Relaxed structures: amorphous Hf79Al21 oxynitride with 7% N

A learned potential made each cell by melting and quenching, and DFT then relaxed it at 0 K.

A cell of the glass, with its volume free (Al7Hf28N5O59), relaxed in r2SCAN+rVV10:
99
Lattice="10.5487 0 0 0 10.5487 0 0 0 10.5487" pbc="T T T"
Hf 5.947 6.534 0.002
O 1.563 4.085 0.051
Hf 2.862 5.624 0.108
O 7.984 7.174 0.12
Hf 9.444 0.618 0.276
Al 8.106 3.812 0.329
O 0.446 6.79 0.316
O 5.868 2.185 0.618
Hf 4.776 0.428 0.728
O 5.604 8.862 0.843
O 3.849 3.965 0.873
Al 7.462 8.87 0.865
O 8.653 2.3 1.082
Hf 2.241 2.563 1.14
N 6.709 4.786 1.057
O 2.497 7.665 1.053
O 9.381 4.686 1.308
O 4.515 6.487 1.337
O 0.101 9.342 1.405
O 0.42 1.415 1.597
O 3.204 10.088 1.69
O 8.158 10.197 2.047
O 3.899 1.998 2.319
Hf 5.49 3.558 2.306
Hf 0.761 7.314 2.308
O 7.247 7.723 2.342
Hf 4.092 8.326 2.258
Hf 8.028 5.803 2.369
Hf 9.834 3.01 2.635
O 5.509 0.034 2.742
O 1.292 3.364 2.828
Al 7.1 0.804 2.997
O 9.495 7.162 3.198
Hf 0.504 10.514 3.242
N 7.041 2.58 3.292
Al 3.677 0.639 3.481
O 4.157 4.45 3.618
N 1.269 5.893 3.58
O 1.496 8.699 3.577
O 6.673 5.306 3.783
O 1.994 0.899 3.91
O 9.122 4.536 3.88
O 9.663 1.5 3.988
O 3.715 7.108 3.956
Hf 8.106 8.573 3.977
O 3.731 9.47 4.177
Hf 2.278 4.237 4.311
O 7.369 10.491 4.587
O 6.258 8.039 4.658
O 9.785 9.691 4.749
Hf 5.063 5.889 4.83
O 4.726 1.178 4.929
Hf 10.338 6.024 4.96
Al 2.585 8.161 5.017
Hf 7.522 3.552 5.071
Hf 5.448 9.791 5.188
Al 8.877 0.641 5.494
O 8.732 7.403 5.563
O 5.671 3.858 5.756
O 0.722 4.466 5.752
O 2.707 3.003 5.869
O 0.973 7.54 5.879
O 3.381 5.498 6.148
N 8.282 2.158 6.412
O 8.5 4.897 6.434
Hf 4.475 2.38 6.525
O 3.828 8.34 6.524
O 6.021 6.33 6.649
Al 7.755 6.462 6.752
Hf 10.109 8.719 6.927
O 6.056 10.108 7.026
O 0.9 10.211 7.005
O 8.684 10.171 7.053
O 3.58 0.665 7.359
Hf 1.821 4.337 7.476
Hf 9.312 3.356 7.819
Hf 4.294 6.41 7.781
O 0.699 2.588 7.902
O 8.556 7.302 8.018
Hf 1.771 0.865 8.229
O 5.941 2.3 8.15
O 3.399 3.257 8.214
O 0.027 5.081 8.197
Hf 4.443 9.54 8.199
Hf 7.324 0.637 8.299
O 2.478 6.024 8.697
O 0.17 8.108 8.775
O 5.161 7.794 8.973
O 8.809 1.796 9.154
O 8.371 4.499 9.291
O 2.769 9.574 9.273
N 4.893 5.236 9.379
Hf 9.595 6.35 9.447
O 5.589 0.089 9.454
Hf 4.834 3.172 9.628
O 0.551 0.212 9.754
O 8.041 9.943 10.02
O 3.31 1.586 10.217
Hf 1.224 8.835 10.28

A cell of the glass, with its volume free (Al8Hf28N4O62), relaxed in r2SCAN+rVV10:
102
Lattice="10.6485 0 0 0 10.6485 0 0 0 10.6485" pbc="T T T"
O 5.199 5.98 0.022
Hf 7.274 1.926 0.179
Hf 1.444 3.748 0.156
O 5.427 3.049 0.411
O 7.752 5.501 0.368
O 8.88 7.831 0.393
Al 1.333 0.606 0.478
Al 3.433 9.6 0.616
Hf 3.43 6.428 0.905
O 10.311 0.037 1.169
O 1.886 2.022 1.503
O 3.079 4.308 1.51
Hf 6.079 4.693 1.492
Hf 3.952 2.147 1.611
Hf 9.144 4.501 1.575
O 4.574 8.708 1.642
O 6.662 7.487 1.734
O 2.072 9.968 1.672
O 7.639 3.126 1.828
O 0.012 3.326 1.768
Hf 6.433 9.563 1.894
O 7.787 0.524 1.983
O 5.308 0.749 2.15
Al 8.393 7.215 2.059
O 9.885 6.263 2.355
O 2.305 7.225 2.474
O 4.742 5.897 2.587
O 5.315 3.347 2.947
O 7.655 5.427 2.933
Hf 9.681 10.301 3.032
O 8.29 8.706 3.075
Al 2.032 8.96 3.065
Hf 1.025 2.712 3.387
O 0.308 8.754 3.403
Hf 6.655 1.663 3.579
O 3.104 2.372 3.633
Hf 0.774 6.463 3.655
Hf 3.697 4.484 3.818
Hf 4.821 7.585 3.828
N 1.627 4.679 3.943
O 0.312 0.855 4.04
O 5.967 9.383 3.959
O 3.454 9.071 4.064
O 9.819 3.773 4.361
O 8.241 0.232 4.545
O 7.4 3.125 4.72
Hf 8.182 5.004 4.829
Al 7.461 8.778 4.809
O 3.841 6.176 4.878
O 6.721 7.084 4.937
N 5.379 1.377 5.219
O 1.602 7.371 5.258
O 10.005 6.085 5.365
Al 3.406 2.064 5.498
O 1.422 2.538 5.528
O 2.742 0.364 5.591
O 4.204 3.72 5.687
Hf 4.568 10.1 5.653
Al 0.997 0.729 5.806
O 8.931 8.48 5.756
Hf 0.437 4.247 6
O 4.56 8.081 6.098
O 0.278 9.79 6.279
O 6.914 4.914 6.423
Al 3.048 6.876 6.386
O 6.759 9.551 6.401
Hf 6.378 2.783 6.495
Hf 0.062 7.811 6.481
Hf 8.89 10.491 6.488
O 1.988 5.221 6.881
O 10.303 1.293 6.956
Hf 6.088 6.845 6.994
O 7.688 1.425 7.334
O 3.091 2.178 7.319
O 4.375 6.013 7.52
N 9.829 4.025 7.604
O 2.068 7.853 7.59
Hf 3.547 4.167 7.728
O 4.664 10.61 7.686
O 5.331 3.184 8.149
O 8.607 9.547 8.313
O 10.311 6.907 8.351
Hf 6.51 10.025 8.447
O 7.503 6.431 8.514
Hf 9.645 2.198 8.613
O 5.785 8.157 8.642
Hf 4.135 1.527 8.936
Hf 9.083 5.272 8.997
Hf 1.39 7.575 9.352
O 2.989 3.38 9.531
O 5.991 0.954 9.627
O 8.225 3.332 9.702
O 0.621 9.393 9.773
O 8.708 0.865 9.917
O 0.587 2.006 9.899
Hf 6.749 7.277 10.248
Hf 9.356 9.615 10.236
O 1.984 5.805 10.281
O 3.062 8.11 10.382
O 10.321 4.855 10.523
O 6.961 9.396 10.525
N 3.289 0.634 10.564

A cell of the glass, with its volume free (Al7Hf28N5O59), relaxed in r2SCAN+rVV10:
99
Lattice="10.6279 0 0 0 10.6279 0 0 0 10.6279" pbc="T T T"
O 4.61 4.549 0.082
O 8.256 9.885 0.137
O 1.205 6.87 0.33
O 7.045 5.691 0.357
O 9.862 5.33 0.55
O 6.154 8.365 0.468
O 2.081 1.378 0.63
O 1.972 4.142 1.181
Al 7.932 8.384 1.186
N 2.875 9.466 1.246
O 6.696 3.237 1.382
O 4.093 6.637 1.386
Al 10.312 6.858 1.464
Hf 8.31 4.557 1.619
Hf 3.745 0.782 1.68
Hf 0.795 2.498 1.739
O 9.47 2.856 2.029
Hf 3.752 4.733 2.062
O 10.249 8.49 2.199
O 8.188 6.725 2.267
Hf 4.361 8.393 2.379
O 0.139 0.626 2.488
O 4.213 2.679 2.569
O 5.156 10.286 2.642
O 7.837 9.316 2.777
Hf 1.413 9.48 2.808
O 0.074 5.858 2.942
O 5.513 5.006 3.133
O 7.073 1.241 3.242
Hf 9.07 1.274 3.323
Hf 6.09 3.074 3.324
O 2.544 0.6 3.395
O 1.331 3.104 3.621
O 7.906 4.286 3.654
N 2.817 8.29 3.677
Al 6.573 10.189 3.697
O 2.947 5.438 3.798
Al 9.305 8.785 3.819
Hf 7.05 6.362 3.955
N 5.485 7.638 3.956
Hf 1.009 5.086 4.424
O 0.338 8.792 4.507
O 9.06 10.408 4.733
O 9.559 2.254 4.948
O 8.332 7.738 4.9
Hf 2.244 1.783 4.997
Hf 3.761 7.051 4.958
O 6.414 2.86 5.326
O 6.461 10.276 5.494
Hf 8.295 3.755 5.824
O 10.153 4.718 5.844
O 7.078 5.459 5.803
O 1.551 6.573 5.867
O 1.224 0.372 6.023
O 4.009 1.902 5.953
O 1.916 3.578 6.043
Hf 1.185 8.7 6.277
Hf 9.824 0.748 6.468
O 3.187 8.329 6.499
Hf 6.015 1.321 6.617
Hf 7.588 8.597 6.612
N 4.192 5.498 6.668
O 8.037 1.716 6.988
O 5.982 7.657 6.969
O 9.917 9.354 7.006
Al 5.927 5.918 7.055
Hf 3.55 3.606 7.35
Al 0.571 4.225 7.261
O 10.622 2.53 7.506
Hf 2.779 6.636 7.739
O 8.13 4.089 7.785
O 8.55 7.403 8.046
O 5.297 0.152 8.125
O 5.306 2.875 8.182
O 1.172 7.92 8.274
O 7.639 9.813 8.268
N 2.099 4.786 8.401
O 2.741 2.064 8.584
O 9.85 0.604 8.682
O 10.247 4.99 8.662
O 6.298 5.551 8.755
Hf 9.025 2.574 8.873
Al 3.939 0.827 8.966
O 2.665 10.254 9.046
Hf 9.447 9.116 9.148
Hf 8.502 5.824 9.311
Hf 1.14 1.043 9.434
O 3.728 7.394 9.366
O 7.275 1.693 9.638
Hf 6.587 10.486 9.84
Hf 6.235 3.565 9.971
Hf 2.117 8.592 10.148
O 0.188 2.762 10.234
O 8.267 3.858 10.202
Hf 1.03 4.934 10.186
O 0.474 9.771 10.215
Hf 5.311 6.567 10.404
O 4.82 0.89 10.545
O 9.087 7.558 10.569

A cell of the glass, with its volume free (Al8Hf28N4O62), relaxed in r2SCAN+rVV10:
102
Lattice="10.8175 0 0 0 10.8175 0 0 0 10.8175" pbc="T T T"
O 0.796 2.637 0.019
Al 5.29 10.397 0.073
N 6.019 1.609 0.265
O 8.587 6.306 0.291
O 9.134 9.785 0.265
O 4.187 4.058 0.707
Al 10.678 9.062 0.687
O 3.809 0.3 0.771
Hf 7.862 8.139 1.06
O 6.511 9.752 1.22
O 1.126 10.179 1.17
Hf 5.841 5.171 1.268
O 10.719 5.07 1.376
Hf 4.332 2.126 1.59
O 2.146 7.65 1.587
Hf 7.419 2.119 1.735
O 2.229 1.774 1.815
O 10.075 7.94 1.893
Hf 0.67 3.214 1.961
O 6.429 6.972 1.973
O 9.61 2.507 2.158
Hf 0.892 6.464 2.457
O 6.862 3.909 2.572
O 8.155 0.639 2.854
N 5.719 1.337 2.876
O 1.718 4.701 3.101
O 4.699 5.578 3.092
Hf 1.593 10.763 3.086
O 8.041 8.778 3.198
Hf 6.549 10.221 3.228
Al 9.71 1.19 3.425
O 4.966 8.881 3.363
O 10.436 10.329 3.427
O 4.066 3.207 3.497
Al 5.374 7.194 3.485
O 0.678 1.823 3.708
Al 9.734 8.614 3.685
O 3.219 0.358 4.13
O 10.783 7.124 4.068
O 2.002 8.994 4.06
Hf 6.446 4.573 4.503
Hf 3.267 4.877 4.529
Hf 4.636 1.705 4.716
O 6.475 6.653 4.808
O 3.986 7.229 5.018
O 5.549 10.638 5.043
O 9.383 1.604 5.135
Hf 3.873 9.344 5.085
O 8.165 4.466 5.328
O 6.312 2.703 5.435
O 10.105 8.882 5.538
O 2.62 3.131 5.648
O 1.781 5.92 5.614
Hf 1.129 7.908 5.596
Hf 0.646 2.264 5.777
O 4.836 4.935 5.855
O 0.789 0.285 6.216
Al 5.364 6.782 6.228
O 7.653 10.282 6.206
O 10.532 3.92 6.362
Hf 9.519 10.601 6.408
Hf 8.146 2.89 6.504
O 2.454 9.137 6.634
N 3.981 0.862 6.796
O 5.181 8.664 6.872
Hf 5.939 10.702 7.138
Hf 0.85 5.236 7.296
O 0.477 7.243 7.425
O 9.59 1.628 7.505
Hf 2.236 0.041 7.706
O 6.844 1.61 7.716
O 1.363 2.229 7.737
Hf 3.463 2.76 7.665
O 6.162 6.481 7.814
O 2.581 4.596 8.076
O 7.928 3.982 8.246
O 9.466 9.687 8.281
Al 10.142 8.063 8.523
O 9.207 6.584 8.664
O 4.907 3.588 8.826
O 3.515 7.06 8.914
Hf 5.342 8.08 9.018
Hf 10.481 2.516 9.102
O 10.756 4.528 9.053
O 5.71 10.178 9.098
O 3.084 1.563 9.246
Hf 7.455 5.827 9.293
Hf 6.674 2.638 9.443
O 2.328 9.854 9.44
O 0.243 0.54 9.524
Al 9.351 0.009 9.704
Hf 3.652 5.146 9.739
O 7.129 7.935 9.924
O 8.709 1.676 10
N 0.292 7.981 10.1
O 5.426 6.069 10.287
Hf 10.492 6.001 10.402
Hf 2.483 8.006 10.43
O 1.929 5.846 10.527
Hf 1.979 0.797 10.724
O 7.124 4.182 10.732
O 4.394 8.726 10.713

A cell of the glass, with its volume free (Al8Hf28N4O62), relaxed in r2SCAN+rVV10:
102
Lattice="10.7543 0 0 0 10.7543 0 0 0 10.7543" pbc="T T T"
Hf 3.816 9.232 0.128
Al 2.929 3.269 0.202
O 5.736 5.072 0.348
N 5.161 7.599 0.28
O 0.388 4.894 0.442
O 2.312 7.129 0.468
O 1.627 2.216 0.572
O 10.691 9.132 0.723
O 4.469 2.655 0.856
O 4.999 10.742 0.9
O 3.08 4.849 1.114
O 2.537 10.509 1.244
Hf 8.759 9.498 1.337
Hf 6.241 1.43 1.421
O 10.425 0.756 1.531
Hf 10.664 2.994 1.498
Al 1.519 5.644 1.609
Hf 4.884 4.306 2.075
O 7.705 0.355 2.211
O 7.505 8.161 2.234
O 9.003 3.34 2.38
Hf 5.53 7.707 2.356
O 4.099 9 2.442
Al 3.903 0.011 2.479
O 6.38 3.14 2.638
O 1.161 4.123 2.651
O 1.044 6.87 2.744
O 4.801 6.019 3.138
Al 10.673 0.054 3.192
O 5.498 0.775 3.374
O 7.718 5.92 3.604
N 9.192 9.702 3.638
O 3.695 3.66 3.709
O 3.212 0.995 3.795
O 0.515 1.639 3.897
Hf 7.926 3.951 3.867
Hf 7.351 0.074 4.217
Hf 8.079 7.786 4.333
O 6.062 8.521 4.34
N 0.968 9.705 4.37
Hf 1.326 7.566 4.506
O 8.11 1.894 4.569
Hf 0.929 3.719 4.552
O 9.982 4.588 4.602
O 3.325 7.513 4.757
Hf 4.681 2.236 4.873
Hf 3.841 5.375 4.955
O 5.929 4.007 5.069
O 1.829 5.433 5.1
Hf 1.87 0.636 5.196
O 10.011 7.358 5.173
Al 4.796 8.119 5.519
O 7.974 9.481 5.777
O 6.17 1.073 5.9
Al 9.335 5.632 5.902
Hf 10.053 9.597 5.872
O 8.225 4.104 6.06
O 5.122 6.477 6.104
O 7.815 6.573 6.148
O 1.354 2.423 6.199
O 9.619 0.759 6.42
O 3.644 1.246 6.395
O 3.81 3.854 6.364
Hf 7.922 2.117 6.6
O 4.264 9.426 6.56
Hf 6.504 5.147 6.762
O 1.308 7.899 6.761
O 1.184 10.483 6.954
O 10.245 5.626 7.378
Hf 5.188 0.344 7.644
O 9.709 8.672 7.737
Hf 0.25 1.543 7.827
O 6.621 3.297 7.79
Al 0.008 7.245 7.755
Hf 2.656 9.041 7.843
Hf 2.882 2.869 7.892
O 9.225 2.623 8.085
O 7.276 0.527 8.172
O 0.925 3.478 8.457
O 6.734 8.118 8.486
O 4.637 1.923 8.682
O 5.681 5.58 8.67
O 3.272 7.355 8.666
Hf 8.144 9.36 8.819
O 1.959 1.191 8.94
O 4.248 9.964 9.045
O 10.169 0.402 9.348
N 3.504 4.129 9.419
Hf 10.249 4.732 9.358
O 0.24 6.839 9.437
Hf 5.591 3.609 9.505
O 8.331 5.357 9.526
Hf 8.506 1.627 9.717
O 1.83 9.296 9.756
Hf 6.94 6.729 9.963
Hf 3.816 6.133 10.107
O 9.72 2.98 10.482
O 8.372 8.145 10.454
O 6.919 2.466 10.58
Al 0.895 7.968 10.591
O 7.925 10.604 10.558
Hf 1.066 0.313 10.727
